Relaxed structures: Ba2Pt

The outermost plane of Pt on both faces of a (11-20) film of Ba2Pt was replaced by Co, Cu or Pd. The film has 12 atoms in its cell. They relaxed, at the in-plane lattice that an earlier step gave it.

A (11-20) film of Ba2Pt, about 9 Å thick, relaxed in PBEsol:
12
Lattice="7.6693 -0.0075 0 -2.6551 7.3623 0 0 0 19.7738" pbc="T T F"
Ba 1.008 1.922 6.544
Ba 4.006 5.433 6.544
Pt -1.328 3.681 6.747
Pt 0 0 8.617
Ba 5.214 1.883 8.828
Ba -0.2 5.472 8.828
Ba 1.128 1.791 10.946
Ba 3.887 5.564 10.946
Pt -1.328 3.681 11.157
Pt 0 0 13.027
Ba 5.333 1.752 13.23
Ba -0.319 5.603 13.23

A (11-20) film of Ba2Pt, about 9 Å thick, with Co for the outermost Pt, relaxed in PBEsol:
12
Lattice="7.6693 -0.0075 0 -2.6551 7.3623 0 0 0 19.6866" pbc="T T F"
Ba 0.496 2.307 6.746
Ba 4.518 5.047 6.746
Co -1.328 3.681 8.584
Pt 0 0 8.661
Ba 5.087 1.382 8.957
Ba -0.073 5.973 8.957
Ba 1.254 2.292 10.729
Ba 3.76 5.063 10.729
Pt -1.328 3.681 11.025
Co 0 0 11.103
Ba 5.845 1.366 12.94
Ba -0.831 5.989 12.94

A (11-20) film of Ba2Pt, about 9 Å thick, with Cu for the outermost Pt, relaxed in PBEsol:
12
Lattice="7.6693 -0.0075 0 -2.6551 7.3623 0 0 0 19.6866" pbc="T T F"
Cu -1.328 3.681 6.447
Ba 1.199 1.785 6.539
Ba 3.815 5.57 6.539
Pt 0 0 8.6
Ba 5.231 1.892 8.791
Ba -0.217 5.462 8.791
Ba 1.11 1.781 10.896
Ba 3.904 5.574 10.896
Pt -1.328 3.681 11.086
Ba 5.143 1.889 13.147
Ba -0.129 5.466 13.147
Cu 0 0 13.24

A (11-20) film of Ba2Pt, about 9 Å thick, with Pd for the outermost Pt, relaxed in PBEsol:
12
Lattice="7.6693 -0.0075 0 -2.6551 7.3623 0 0 0 19.6866" pbc="T T F"
Ba 1.045 1.901 6.511
Ba 3.969 5.454 6.511
Pd -1.328 3.681 6.686
Pt 0 0 8.569
Ba 5.207 1.865 8.813
Ba -0.193 5.49 8.813
Ba 1.135 1.809 10.874
Ba 3.88 5.546 10.874
Pt -1.328 3.681 11.117
Pd 0 0 13.001
Ba 5.297 1.773 13.176
Ba -0.283 5.582 13.176
